Relaxed structures: Fr2KFeF6

In Fr2KFeF6, one K atom in 4 was replaced by Ca, Rb or Ag. All runs used one cell of 40 atoms, in which the atoms and the lattice relaxed.

Fr2KFeF6 (Fm-3m), spin-polarized, relaxed in PBEsol (VASP):
{"group": "Fm-3m", "cell": {"a": 9.083}, "sites": [["F", "24e", 0, 0, 0.2848], ["Fe", "4b", 0, 0, 0.5], ["Fr", "8c", 0.25, 0.25, 0.25], ["K", "4a", 0, 0, 0]]}

Fr2KFeF6 (Fm-3m), spin-polarized, relaxed in r2SCAN (VASP):
{"group": "Fm-3m", "cell": {"a": 9.123}, "sites": [["F", "24e", 0, 0, 0.2861], ["Fe", "4b", 0, 0, 0.5], ["Fr", "8c", 0.25, 0.25, 0.25], ["K", "4a", 0, 0, 0]]}

Ca substituting for K in Fr2KFeF6 (Fm-3m), 1 in 4, spin-polarized, relaxed in PBEsol (VASP):
{"group": "Pm-3m", "cell": {"a": 9.006}, "sites": [["Ca", "1a", 0, 0, 0], ["F", "6e", 0, 0, 0.2597], ["F", "6f", 0.2828, 0.5, 0.5], ["F", "12h", 0, 0.2153, 0.5], ["Fe", "1b", 0.5, 0.5, 0.5], ["Fe", "3d", 0, 0, 0.5], ["Fr", "8g", 0.2516, 0.2516, 0.2516], ["K", "3c", 0, 0.5, 0.5]]}

Rb substituting for K in Fr2KFeF6 (Fm-3m), 1 in 4, spin-polarized, relaxed in PBEsol (VASP):
{"group": "Pm-3m", "cell": {"a": 9.121}, "sites": [["F", "6e", 0, 0, 0.288], ["F", "6f", 0.2856, 0.5, 0.5], ["F", "12h", 0, 0.2152, 0.5], ["Fe", "1b", 0.5, 0.5, 0.5], ["Fe", "3d", 0, 0, 0.5], ["Fr", "8g", 0.2505, 0.2505, 0.2505], ["K", "3c", 0, 0.5, 0.5], ["Rb", "1a", 0, 0, 0]]}

Ag substituting for K in Fr2KFeF6 (Fm-3m), 1 in 4, spin-polarized, relaxed in PBEsol (VASP):
{"group": "Pm-3m", "cell": {"a": 9.022}, "sites": [["Ag", "1a", 0, 0, 0], ["F", "6e", 0, 0, 0.2791], ["F", "6f", 0.2835, 0.5, 0.5], ["F", "12h", 0, 0.215, 0.5], ["Fe", "1b", 0.5, 0.5, 0.5], ["Fe", "3d", 0, 0, 0.5], ["Fr", "8g", 0.2484, 0.2484, 0.2484], ["K", "3c", 0, 0.5, 0.5]]}

Ag substituting for K in Fr2KFeF6 (Fm-3m), 1 in 4, spin-polarized, relaxed in r2SCAN (VASP):
{"group": "Pm-3m", "cell": {"a": 9.071}, "sites": [["Ag", "1a", 0, 0, 0], ["F", "6e", 0, 0, 0.2812], ["F", "6f", 0.2851, 0.5, 0.5], ["F", "12h", 0, 0.2137, 0.5], ["Fe", "1b", 0.5, 0.5, 0.5], ["Fe", "3d", 0, 0, 0.5], ["Fr", "8g", 0.2488, 0.2488, 0.2488], ["K", "3c", 0, 0.5, 0.5]]}
